Relaxed structures from a DFT study of these cases:
- MoF6 adsorbed on TiN(111), with a full layer of O in the places of the next N, and H on one O in three
- the reaction O-H* + MoF6 → O-MoF5* + HF on TiN(111), with a full layer of O in the places of the next N, and H on one O in three

They can include metastable forms and reference structures, such as a clean host or a free molecule. Learned potentials proposed many of the starting structures, and made any amorphous part.

A slab (F6H4MoN36O24Ti48), relaxed in r2SCAN+rVV10 with the first 48 atoms held:
119
Lattice="10.3475 0 0 -5.1737 8.9612 0 0 0 27.5" pbc="T T F"
O 1.725 0 6
O 6.898 0 6
O -0.862 1.494 6
O 4.312 1.494 6
O 1.725 2.987 6
O 6.898 2.987 6
O -0.862 4.481 6
O 4.312 4.481 6
O -3.449 5.974 6
O 1.725 5.974 6
O -0.862 7.468 6
O 4.312 7.468 6
Ti 3.449 0 6.95
Ti 8.623 0 6.95
Ti 0.862 1.494 6.95
Ti 6.036 1.494 6.95
Ti -1.725 2.987 6.95
Ti 3.449 2.987 6.95
Ti 0.862 4.481 6.95
Ti 6.036 4.481 6.95
Ti -1.725 5.974 6.95
Ti 3.449 5.974 6.95
Ti -4.312 7.468 6.95
Ti 0.862 7.468 6.95
N 0 0 8.17
N 5.174 0 8.17
N 2.587 1.494 8.17
N 7.761 1.494 8.17
N 0 2.987 8.17
N 5.174 2.987 8.17
N -2.587 4.481 8.17
N 2.587 4.481 8.17
N 0 5.974 8.17
N 5.174 5.974 8.17
N -2.587 7.468 8.17
N 2.587 7.468 8.17
Ti 1.725 0 9.389
Ti 6.898 0 9.389
Ti -0.862 1.494 9.389
Ti 4.312 1.494 9.389
Ti 1.725 2.987 9.389
Ti 6.898 2.987 9.389
Ti -0.862 4.481 9.389
Ti 4.312 4.481 9.389
Ti -3.449 5.974 9.389
Ti 1.725 5.974 9.389
Ti -0.862 7.468 9.389
Ti 4.312 7.468 9.389
N 8.627 0.009 10.617
N 0.854 1.496 10.612
N 6.037 1.503 10.616
N -1.723 2.992 10.608
N 3.428 2.985 10.6
N 0.855 4.475 10.611
N 6.035 4.473 10.617
N -1.723 5.967 10.616
N 3.446 5.977 10.622
N -4.295 7.452 10.604
N 0.882 7.483 10.603
N -1.724 8.955 10.62
Ti 5.194 0.011 11.84
Ti 2.556 1.486 11.845
Ti 5.11 2.989 11.811
Ti 2.564 4.478 11.839
Ti 0.031 6.017 11.786
Ti -5.142 8.912 11.799
Ti 7.776 1.543 11.869
Ti -0.044 2.981 11.893
Ti 7.763 4.437 11.879
Ti 5.188 5.969 11.853
Ti -2.574 7.438 11.857
Ti 2.612 7.509 11.856
N -0.829 1.446 13.004
N 6.829 2.985 13.012
N -0.825 4.523 13.007
N 4.313 1.51 13.07
N 1.716 2.999 13.051
N 4.317 4.462 13.075
N -3.437 5.969 13.067
N 1.724 5.984 13.07
N -0.875 7.465 13.072
N 4.304 7.469 13.082
N -3.456 8.95 13.082
N 1.726 8.953 13.056
Ti 8.62 0.108 14.171
Ti 6.118 1.478 14.214
Ti 0.851 1.556 14.225
Ti 6.11 4.492 14.229
Ti -1.675 5.86 14.204
Ti 5.995 7.415 14.23
Ti 3.488 0.081 14.262
Ti 3.36 2.988 14.28
Ti 0.822 4.454 14.274
Ti 3.491 5.895 14.266
Ti 0.763 7.439 14.273
O 5.182 0.004 15.229
O 2.572 1.483 15.249
O 2.573 4.49 15.245
O 7.784 1.531 15.302
O -0.041 2.982 15.347
O -0.001 5.959 15.256
O 5.176 5.96 15.25
O 10.332 0.021 15.391
O 5.181 2.978 15.383
O -2.559 4.436 15.352
O -2.572 7.449 15.373
O 2.582 7.483 15.367
Ti 8.627 2.977 16.12
H -0.115 0.2 16.34
H 5.264 2.958 16.346
H -2.524 7.404 16.335
H 2.551 7.494 16.331
F 9.307 1.505 17.509
F 7.127 2.81 17.583
F -1.145 3.964 17.788
Mo 8.483 2.563 19.09
F 7.427 1.136 19.528
F -0.227 2.71 19.874
F 7.681 3.625 20.399

A slab (F6H4MoN36O24Ti48), relaxed in r2SCAN+rVV10 with the first 48 atoms held:
119
Lattice="10.3475 0 0 -5.1737 8.9612 0 0 0 27.5" pbc="T T F"
O 1.725 0 6
O 6.898 0 6
O -0.862 1.494 6
O 4.312 1.494 6
O 1.725 2.987 6
O 6.898 2.987 6
O -0.862 4.481 6
O 4.312 4.481 6
O -3.449 5.974 6
O 1.725 5.974 6
O -0.862 7.468 6
O 4.312 7.468 6
Ti 3.449 0 6.95
Ti 8.623 0 6.95
Ti 0.862 1.494 6.95
Ti 6.036 1.494 6.95
Ti -1.725 2.987 6.95
Ti 3.449 2.987 6.95
Ti 0.862 4.481 6.95
Ti 6.036 4.481 6.95
Ti -1.725 5.974 6.95
Ti 3.449 5.974 6.95
Ti -4.312 7.468 6.95
Ti 0.862 7.468 6.95
N 0 0 8.17
N 5.174 0 8.17
N 2.587 1.494 8.17
N 7.761 1.494 8.17
N 0 2.987 8.17
N 5.174 2.987 8.17
N -2.587 4.481 8.17
N 2.587 4.481 8.17
N 0 5.974 8.17
N 5.174 5.974 8.17
N -2.587 7.468 8.17
N 2.587 7.468 8.17
Ti 1.725 0 9.389
Ti 6.898 0 9.389
Ti -0.862 1.494 9.389
Ti 4.312 1.494 9.389
Ti 1.725 2.987 9.389
Ti 6.898 2.987 9.389
Ti -0.862 4.481 9.389
Ti 4.312 4.481 9.389
Ti -3.449 5.974 9.389
Ti 1.725 5.974 9.389
Ti -0.862 7.468 9.389
Ti 4.312 7.468 9.389
N 0.862 1.487 10.617
N 6.035 1.502 10.618
N -1.709 2.97 10.601
N 3.465 3.005 10.603
N 0.863 4.473 10.617
N 6.035 4.487 10.617
N -1.734 5.979 10.611
N 3.452 5.982 10.616
N -4.306 7.469 10.609
N 0.847 7.468 10.594
N -1.734 8.958 10.611
N 3.453 8.952 10.615
Ti 2.614 1.535 11.791
Ti 7.781 1.478 11.834
Ti -2.557 4.437 11.789
Ti 2.605 4.495 11.837
Ti -0.016 5.976 11.818
Ti 2.527 7.47 11.812
Ti -0.013 8.96 11.82
Ti 0.006 2.963 11.86
Ti 5.181 3.014 11.86
Ti 5.191 6.022 11.875
Ti -2.631 7.47 11.892
Ti 5.191 8.915 11.879
N 1.75 0.028 13.031
N -3.416 5.941 13.022
N -0.875 7.467 13.049
N 4.245 7.47 13.015
N -0.854 1.498 13.071
N 4.311 1.506 13.065
N 1.715 2.985 13.072
N 6.889 2.99 13.073
N -0.859 4.466 13.064
N 4.326 4.479 13.076
N 1.729 5.99 13.065
N 1.725 8.947 13.063
Ti 3.435 0.049 14.205
Ti 8.693 0.016 14.211
Ti 0.903 1.381 14.219
Ti 6.071 4.622 14.237
Ti -1.735 5.922 14.206
Ti 3.545 5.967 14.225
Ti 6.07 1.409 14.258
Ti 3.351 2.988 14.28
Ti 8.521 2.987 14.275
Ti 0.901 4.565 14.259
Ti 0.776 7.466 14.262
O 2.592 1.489 15.243
O 7.756 1.483 15.235
O -2.583 4.486 15.247
O 2.586 4.496 15.233
O -0.018 5.978 15.245
O -0.023 8.954 15.244
O 5.195 5.99 15.327
O 10.329 0.018 15.377
O 0.001 2.984 15.363
O 5.177 2.993 15.362
O 2.569 7.469 15.35
O -2.538 7.436 15.49
H 0.017 2.963 16.328
H 5.198 3.005 16.326
H -1.985 7.496 16.288
H 2.7 7.454 16.313
Ti 5.858 7.531 16.306
F 4.147 7.351 17.413
F -3.408 8.741 17.537
F 6.508 6.293 17.827
Mo 5.623 7.817 18.801
F 9.965 0.47 18.99
F 4.731 6.603 19.867
F -3.309 7.891 19.992

A slab (F6H4MoN36O24Ti48), relaxed in r2SCAN+rVV10 with the first 48 atoms held:
119
Lattice="10.3475 0 0 -5.1737 8.9612 0 0 0 27.5" pbc="T T F"
O 1.725 0 6
O 6.898 0 6
O -0.862 1.494 6
O 4.312 1.494 6
O 1.725 2.987 6
O 6.898 2.987 6
O -0.862 4.481 6
O 4.312 4.481 6
O -3.449 5.974 6
O 1.725 5.974 6
O -0.862 7.468 6
O 4.312 7.468 6
Ti 3.449 0 6.95
Ti 8.623 0 6.95
Ti 0.862 1.494 6.95
Ti 6.036 1.494 6.95
Ti -1.725 2.987 6.95
Ti 3.449 2.987 6.95
Ti 0.862 4.481 6.95
Ti 6.036 4.481 6.95
Ti -1.725 5.974 6.95
Ti 3.449 5.974 6.95
Ti -4.312 7.468 6.95
Ti 0.862 7.468 6.95
N 0 0 8.17
N 5.174 0 8.17
N 2.587 1.494 8.17
N 7.761 1.494 8.17
N 0 2.987 8.17
N 5.174 2.987 8.17
N -2.587 4.481 8.17
N 2.587 4.481 8.17
N 0 5.974 8.17
N 5.174 5.974 8.17
N -2.587 7.468 8.17
N 2.587 7.468 8.17
Ti 1.725 0 9.389
Ti 6.898 0 9.389
Ti -0.862 1.494 9.389
Ti 4.312 1.494 9.389
Ti 1.725 2.987 9.389
Ti 6.898 2.987 9.389
Ti -0.862 4.481 9.389
Ti 4.312 4.481 9.389
Ti -3.449 5.974 9.389
Ti 1.725 5.974 9.389
Ti -0.862 7.468 9.389
Ti 4.312 7.468 9.389
N 0.862 1.487 10.617
N 6.035 1.502 10.618
N -1.709 2.97 10.601
N 3.465 3.005 10.603
N 0.863 4.473 10.617
N 6.035 4.486 10.617
N -1.734 5.979 10.611
N 3.452 5.982 10.617
N -4.306 7.469 10.609
N 0.847 7.467 10.594
N -1.733 8.958 10.611
N 3.453 8.952 10.615
Ti 2.614 1.536 11.791
Ti 7.781 1.478 11.833
Ti -2.557 4.437 11.789
Ti 2.605 4.495 11.838
Ti -0.016 5.976 11.819
Ti 2.527 7.47 11.812
Ti -0.013 8.96 11.821
Ti 0.006 2.963 11.86
Ti 5.181 3.014 11.86
Ti 5.191 6.022 11.875
Ti -2.631 7.47 11.892
Ti 5.191 8.916 11.879
N 1.75 0.028 13.03
N -3.416 5.941 13.023
N -0.875 7.467 13.049
N 4.245 7.47 13.014
N -0.854 1.499 13.07
N 4.31 1.506 13.065
N 1.715 2.985 13.072
N 6.889 2.99 13.073
N -0.859 4.466 13.064
N 4.326 4.48 13.077
N 1.729 5.99 13.065
N 1.725 8.947 13.063
Ti 3.434 0.049 14.205
Ti 8.69 0.016 14.209
Ti 0.903 1.383 14.217
Ti 6.071 4.624 14.238
Ti -1.735 5.922 14.206
Ti 3.547 5.968 14.227
Ti 6.07 1.41 14.257
Ti 3.352 2.988 14.28
Ti 8.521 2.987 14.276
Ti 0.901 4.565 14.26
Ti 0.775 7.466 14.263
O 2.593 1.489 15.243
O 7.756 1.483 15.235
O -2.583 4.485 15.247
O 2.587 4.496 15.233
O -0.018 5.978 15.245
O -0.023 8.954 15.244
O 5.197 5.99 15.328
O 2.569 7.469 15.349
O 10.328 0.019 15.375
O 0 2.983 15.363
O 5.177 2.993 15.362
O -2.538 7.433 15.492
H 0.017 2.958 16.328
H 5.197 3.002 16.326
H -1.985 7.5 16.288
H 2.706 7.457 16.311
Ti 5.857 7.538 16.307
F 4.14 7.358 17.406
F -3.403 8.752 17.523
F 6.472 6.326 17.865
Mo 5.598 7.879 18.795
F 9.941 0.541 18.898
F 4.684 6.711 19.896
F -3.349 7.979 20.001

A slab (F6H4MoN36O24Ti48), relaxed in r2SCAN+rVV10 with the first 48 atoms held:
119
Lattice="10.3475 0 0 -5.1737 8.9612 0 0 0 27.5" pbc="T T F"
O 1.725 0 6
O 6.898 0 6
O -0.862 1.494 6
O 4.312 1.494 6
O 1.725 2.987 6
O 6.898 2.987 6
O -0.862 4.481 6
O 4.312 4.481 6
O -3.449 5.974 6
O 1.725 5.974 6
O -0.862 7.468 6
O 4.312 7.468 6
Ti 3.449 0 6.95
Ti 8.623 0 6.95
Ti 0.862 1.494 6.95
Ti 6.036 1.494 6.95
Ti -1.725 2.987 6.95
Ti 3.449 2.987 6.95
Ti 0.862 4.481 6.95
Ti 6.036 4.481 6.95
Ti -1.725 5.974 6.95
Ti 3.449 5.974 6.95
Ti -4.312 7.468 6.95
Ti 0.862 7.468 6.95
N 0 0 8.17
N 5.174 0 8.17
N 2.587 1.494 8.17
N 7.761 1.494 8.17
N 0 2.987 8.17
N 5.174 2.987 8.17
N -2.587 4.481 8.17
N 2.587 4.481 8.17
N 0 5.974 8.17
N 5.174 5.974 8.17
N -2.587 7.468 8.17
N 2.587 7.468 8.17
Ti 1.725 0 9.389
Ti 6.898 0 9.389
Ti -0.862 1.494 9.389
Ti 4.312 1.494 9.389
Ti 1.725 2.987 9.389
Ti 6.898 2.987 9.389
Ti -0.862 4.481 9.389
Ti 4.312 4.481 9.389
Ti -3.449 5.974 9.389
Ti 1.725 5.974 9.389
Ti -0.862 7.468 9.389
Ti 4.312 7.468 9.389
N 0.862 1.498 10.612
N 6.034 1.494 10.614
N -1.72 2.985 10.612
N 3.454 2.986 10.612
N 0.858 4.477 10.611
N 6.034 4.474 10.61
N -1.727 5.978 10.612
N 3.445 5.978 10.61
N -4.305 7.469 10.609
N 0.864 7.469 10.614
N -1.724 8.959 10.614
N 3.446 8.957 10.612
Ti 0.002 0.002 11.827
Ti 5.173 -0.001 11.844
Ti 2.587 1.493 11.836
Ti 7.76 1.491 11.836
Ti 0 2.988 11.846
Ti 5.175 2.985 11.845
Ti -2.585 4.476 11.826
Ti 2.583 4.479 11.825
Ti -0.003 5.974 11.836
Ti 5.173 5.974 11.815
Ti -2.585 7.47 11.846
Ti 2.585 7.468 11.845
N -0.857 1.502 13.066
N 4.317 1.5 13.077
N 1.713 2.987 13.067
N 6.885 2.982 13.065
N -0.857 4.47 13.067
N 4.316 4.468 13.055
N -3.441 5.982 13.055
N 1.727 5.985 13.065
N -0.873 7.468 13.076
N 4.299 7.469 13.055
N -3.44 8.951 13.066
N 1.728 8.951 13.076
Ti 6.074 4.541 14.242
Ti 3.485 5.908 14.24
Ti 5.962 7.468 14.241
Ti 3.482 0.059 14.277
Ti 8.654 0.062 14.261
Ti 0.895 1.424 14.252
Ti 6.071 1.432 14.277
Ti 3.378 2.981 14.259
Ti 8.546 2.991 14.252
Ti 0.906 4.543 14.253
Ti -1.686 5.914 14.26
Ti 0.793 7.466 14.275
O 2.59 4.483 15.248
O 7.754 4.481 15.248
O 5.173 5.972 15.214
O 5.174 8.954 15.248
O 2.58 1.497 15.256
O 7.767 1.494 15.257
O -0.001 5.965 15.256
O -0.001 8.96 15.262
O -0.001 2.986 15.384
O 5.171 3.005 15.369
O -2.602 7.455 15.371
O 2.604 7.459 15.37
H -0.002 2.986 16.349
H 5.171 3.224 16.323
H -2.789 7.347 16.325
H 2.787 7.347 16.324
F 5.198 4.412 17.623
F 3.815 6.713 17.628
F -3.854 6.761 17.628
Mo 5.168 5.958 18.731
F 3.857 5.165 19.746
F 6.505 5.214 19.749
F 5.141 7.479 19.762

A slab (F6H4MoN36O24Ti48), relaxed in r2SCAN+rVV10 with the first 48 atoms held:
119
Lattice="10.3475 0 0 -5.1737 8.9612 0 0 0 27.5" pbc="T T F"
O 1.725 0 6
O 6.898 0 6
O -0.862 1.494 6
O 4.312 1.494 6
O 1.725 2.987 6
O 6.898 2.987 6
O -0.862 4.481 6
O 4.312 4.481 6
O -3.449 5.974 6
O 1.725 5.974 6
O -0.862 7.468 6
O 4.312 7.468 6
Ti 3.449 0 6.95
Ti 8.623 0 6.95
Ti 0.862 1.494 6.95
Ti 6.036 1.494 6.95
Ti -1.725 2.987 6.95
Ti 3.449 2.987 6.95
Ti 0.862 4.481 6.95
Ti 6.036 4.481 6.95
Ti -1.725 5.974 6.95
Ti 3.449 5.974 6.95
Ti -4.312 7.468 6.95
Ti 0.862 7.468 6.95
N 0 0 8.17
N 5.174 0 8.17
N 2.587 1.494 8.17
N 7.761 1.494 8.17
N 0 2.987 8.17
N 5.174 2.987 8.17
N -2.587 4.481 8.17
N 2.587 4.481 8.17
N 0 5.974 8.17
N 5.174 5.974 8.17
N -2.587 7.468 8.17
N 2.587 7.468 8.17
Ti 1.725 0 9.389
Ti 6.898 0 9.389
Ti -0.862 1.494 9.389
Ti 4.312 1.494 9.389
Ti 1.725 2.987 9.389
Ti 6.898 2.987 9.389
Ti -0.862 4.481 9.389
Ti 4.312 4.481 9.389
Ti -3.449 5.974 9.389
Ti 1.725 5.974 9.389
Ti -0.862 7.468 9.389
Ti 4.312 7.468 9.389
N 0.859 1.498 10.611
N 6.034 1.498 10.611
N -1.722 2.988 10.613
N 3.455 2.987 10.61
N 0.86 4.477 10.611
N 6.035 4.477 10.614
N -1.727 5.976 10.614
N 3.449 5.977 10.612
N -4.307 7.467 10.612
N 0.866 7.466 10.611
N -1.727 8.956 10.61
N 3.446 8.958 10.611
Ti 10.347 0 11.827
Ti 2.586 1.492 11.822
Ti 7.758 1.495 11.832
Ti -0.001 2.988 11.847
Ti 5.173 2.988 11.848
Ti -2.587 4.48 11.841
Ti 2.588 4.479 11.828
Ti 0.001 5.972 11.832
Ti 5.176 5.975 11.833
Ti -2.586 7.467 11.847
Ti 2.587 7.467 11.841
Ti 0 8.959 11.827
N -0.861 1.506 13.064
N 4.317 1.502 13.06
N 1.712 2.986 13.059
N 6.889 2.988 13.074
N -0.859 4.47 13.073
N 4.32 4.47 13.065
N -3.445 5.982 13.076
N 1.73 5.983 13.064
N -0.874 7.463 13.063
N 4.3 7.466 13.065
N -3.445 8.948 13.06
N 1.73 8.95 13.063
Ti 3.485 0.06 14.243
Ti 8.663 0.063 14.249
Ti 0.896 1.43 14.241
Ti 3.374 2.985 14.247
Ti 6.073 1.433 14.257
Ti 8.552 2.985 14.275
Ti 0.894 4.542 14.255
Ti 6.071 4.539 14.272
Ti -1.69 5.913 14.27
Ti 3.482 5.901 14.251
Ti 0.783 7.471 14.252
Ti 5.963 7.463 14.266
O 5.176 0 15.238
O 10.341 0 15.233
O 2.586 4.478 15.243
O 2.58 1.484 15.26
O 7.759 1.484 15.253
O -2.587 4.48 15.26
O 0.006 5.976 15.253
O 5.166 5.974 15.255
O 0.015 2.981 15.371
O 5.162 2.977 15.368
O -2.587 7.48 15.372
O 2.586 7.467 15.379
H 0.22 2.945 16.326
H 4.985 2.896 16.326
H 2.589 7.475 16.344
H -2.503 7.67 16.327
F -1.744 8.859 17.527
F 1.522 2.784 17.559
F 1.125 0.261 17.737
F 3.9 2.458 17.654
Mo 2.511 1.353 18.315
F 3.682 1.036 19.703
F 1.443 1.694 19.776

A slab (F6H4MoN36O24Ti48, net moment 0.6 μB), relaxed in r2SCAN+rVV10 with the first 48 atoms held:
119
Lattice="10.3475 0 0 -5.1737 8.9612 0 0 0 27.5" pbc="T T F"
O 1.725 0 6
O 6.898 0 6
O -0.862 1.494 6
O 4.312 1.494 6
O 1.725 2.987 6
O 6.898 2.987 6
O -0.862 4.481 6
O 4.312 4.481 6
O -3.449 5.974 6
O 1.725 5.974 6
O -0.862 7.468 6
O 4.312 7.468 6
Ti 3.449 0 6.95
Ti 8.623 0 6.95
Ti 0.862 1.494 6.95
Ti 6.036 1.494 6.95
Ti -1.725 2.987 6.95
Ti 3.449 2.987 6.95
Ti 0.862 4.481 6.95
Ti 6.036 4.481 6.95
Ti -1.725 5.974 6.95
Ti 3.449 5.974 6.95
Ti -4.312 7.468 6.95
Ti 0.862 7.468 6.95
N 0 0 8.17
N 5.174 0 8.17
N 2.587 1.494 8.17
N 7.761 1.494 8.17
N 0 2.987 8.17
N 5.174 2.987 8.17
N -2.587 4.481 8.17
N 2.587 4.481 8.17
N 0 5.974 8.17
N 5.174 5.974 8.17
N -2.587 7.468 8.17
N 2.587 7.468 8.17
Ti 1.725 0 9.389
Ti 6.898 0 9.389
Ti -0.862 1.494 9.389
Ti 4.312 1.494 9.389
Ti 1.725 2.987 9.389
Ti 6.898 2.987 9.389
Ti -0.862 4.481 9.389
Ti 4.312 4.481 9.389
Ti -3.449 5.974 9.389
Ti 1.725 5.974 9.389
Ti -0.862 7.468 9.389
Ti 4.312 7.468 9.389
N 0.862 1.487 10.617
N 6.035 1.501 10.617
N -1.709 2.97 10.601
N 3.465 3.005 10.603
N 0.862 4.473 10.617
N 6.035 4.487 10.617
N -1.735 5.979 10.611
N 3.453 5.982 10.616
N -4.306 7.469 10.609
N 0.846 7.467 10.595
N -1.734 8.958 10.611
N 3.454 8.952 10.614
Ti 5.16 -0.001 11.821
Ti 2.615 1.536 11.79
Ti 7.78 1.477 11.831
Ti -2.557 4.437 11.788
Ti 2.603 4.496 11.835
Ti -0.016 5.975 11.818
Ti 2.527 7.47 11.81
Ti 0.007 2.963 11.858
Ti 5.182 3.012 11.858
Ti 5.191 6.021 11.874
Ti -2.631 7.47 11.892
Ti 5.191 8.916 11.878
N 1.752 0.029 13.029
N -3.415 5.941 13.022
N -0.873 7.467 13.05
N 4.243 7.47 13.012
N -0.853 1.498 13.07
N 4.311 1.505 13.064
N 1.715 2.985 13.071
N 6.888 2.99 13.072
N -0.859 4.467 13.064
N 4.327 4.48 13.076
N 1.729 5.989 13.065
N 1.725 8.947 13.062
Ti 3.432 0.044 14.209
Ti 8.697 0.015 14.214
Ti 0.899 1.375 14.224
Ti 6.069 4.629 14.246
Ti -1.737 5.927 14.21
Ti 3.551 5.969 14.23
Ti 6.07 1.409 14.259
Ti 3.352 2.987 14.277
Ti 8.523 2.986 14.272
Ti 0.901 4.565 14.262
Ti 0.78 7.466 14.264
O 2.592 1.489 15.239
O 7.754 1.484 15.229
O -2.585 4.485 15.244
O 2.585 4.495 15.228
O -0.017 5.977 15.242
O -0.022 8.955 15.241
O 5.188 5.979 15.315
O 2.575 7.47 15.35
O 10.325 0.03 15.362
O 0.001 2.985 15.362
O 5.177 2.991 15.36
O -2.528 7.437 15.488
H 0.015 2.952 16.327
H 5.195 3.003 16.326
H -1.987 7.505 16.293
H 2.739 7.455 16.311
Ti 5.854 7.539 16.338
F 4.137 7.355 17.392
F -3.404 8.737 17.523
F 6.471 6.295 17.823
Mo 5.608 7.83 18.838
F 9.955 0.511 18.88
F 4.658 6.694 19.951
F -3.337 7.898 20.05

A slab (F5H3MoN36O24Ti48, net moment 1.2 μB), relaxed in r2SCAN+rVV10 with the first 48 atoms held:
117
Lattice="10.3475 0 0 -5.1737 8.9612 0 0 0 27.5" pbc="T T F"
O 1.725 0 6
O 6.898 0 6
O -0.862 1.494 6
O 4.312 1.494 6
O 1.725 2.987 6
O 6.898 2.987 6
O -0.862 4.481 6
O 4.312 4.481 6
O -3.449 5.974 6
O 1.725 5.974 6
O -0.862 7.468 6
O 4.312 7.468 6
Ti 3.449 0 6.95
Ti 8.623 0 6.95
Ti 0.862 1.494 6.95
Ti 6.036 1.494 6.95
Ti -1.725 2.987 6.95
Ti 3.449 2.987 6.95
Ti 0.862 4.481 6.95
Ti 6.036 4.481 6.95
Ti -1.725 5.974 6.95
Ti 3.449 5.974 6.95
Ti -4.312 7.468 6.95
Ti 0.862 7.468 6.95
N 0 0 8.17
N 5.174 0 8.17
N 2.587 1.494 8.17
N 7.761 1.494 8.17
N 0 2.987 8.17
N 5.174 2.987 8.17
N -2.587 4.481 8.17
N 2.587 4.481 8.17
N 0 5.974 8.17
N 5.174 5.974 8.17
N -2.587 7.468 8.17
N 2.587 7.468 8.17
Ti 1.725 0 9.389
Ti 6.898 0 9.389
Ti -0.862 1.494 9.389
Ti 4.312 1.494 9.389
Ti 1.725 2.987 9.389
Ti 6.898 2.987 9.389
Ti -0.862 4.481 9.389
Ti 4.312 4.481 9.389
Ti -3.449 5.974 9.389
Ti 1.725 5.974 9.389
Ti -0.862 7.468 9.389
Ti 4.312 7.468 9.389
N 3.446 -0.001 10.612
N 0.866 1.491 10.611
N 6.035 1.5 10.611
N -1.717 2.986 10.612
N 3.455 2.986 10.611
N 0.86 4.476 10.611
N 6.036 4.48 10.615
N -1.727 5.977 10.612
N 3.444 5.976 10.612
N -4.309 7.465 10.61
N 0.857 7.47 10.611
N 3.447 8.959 10.613
Ti 0 0 11.827
Ti 5.171 0.009 11.833
Ti 2.589 1.503 11.824
Ti 7.757 1.498 11.835
Ti 0.013 2.971 11.839
Ti 5.172 2.993 11.849
Ti 2.587 4.473 11.841
Ti 7.766 4.469 11.821
Ti 0.002 5.968 11.824
Ti 5.161 5.98 11.818
Ti -2.59 7.471 11.848
Ti 2.572 7.467 11.823
N -0.861 1.509 13.056
N 4.305 1.489 13.074
N 1.712 2.986 13.059
N 6.888 2.985 13.068
N -0.868 4.485 13.068
N 4.319 4.47 13.059
N -3.448 5.982 13.064
N 1.734 5.987 13.06
N -0.872 7.458 13.058
N 4.317 7.465 13.066
N 1.734 8.949 13.059
N -3.446 8.952 13.064
Ti 8.663 0.061 14.238
Ti 0.88 1.451 14.225
Ti 3.388 2.985 14.231
Ti 0.892 4.531 14.245
Ti 6.072 4.532 14.247
Ti 0.792 7.472 14.245
Ti 6.076 1.436 14.259
Ti 8.56 2.994 14.271
Ti 3.481 5.896 14.25
Ti -1.712 5.98 14.343
Ti -1.706 8.96 14.291
Ti 6.028 7.469 14.356
O 5.189 0.003 15.223
O 7.766 1.489 15.241
O -2.58 4.489 15.243
O 2.578 4.481 15.237
O 0.001 5.969 15.241
O 5.168 5.982 15.244
O -2.598 7.463 15.238
O 5.16 8.952 15.226
O 0.001 2.991 15.339
O 5.182 2.991 15.349
O 2.584 1.486 15.411
O 2.587 7.466 15.374
H 0.248 2.94 16.316
H 4.959 3 16.306
H 2.584 7.471 16.34
F 1.335 0.073 17.514
F 3.735 2.92 17.456
F 4.016 0.309 17.613
Mo 2.541 1.448 17.594
F 1.04 2.706 17.553
F 2.559 1.563 19.441
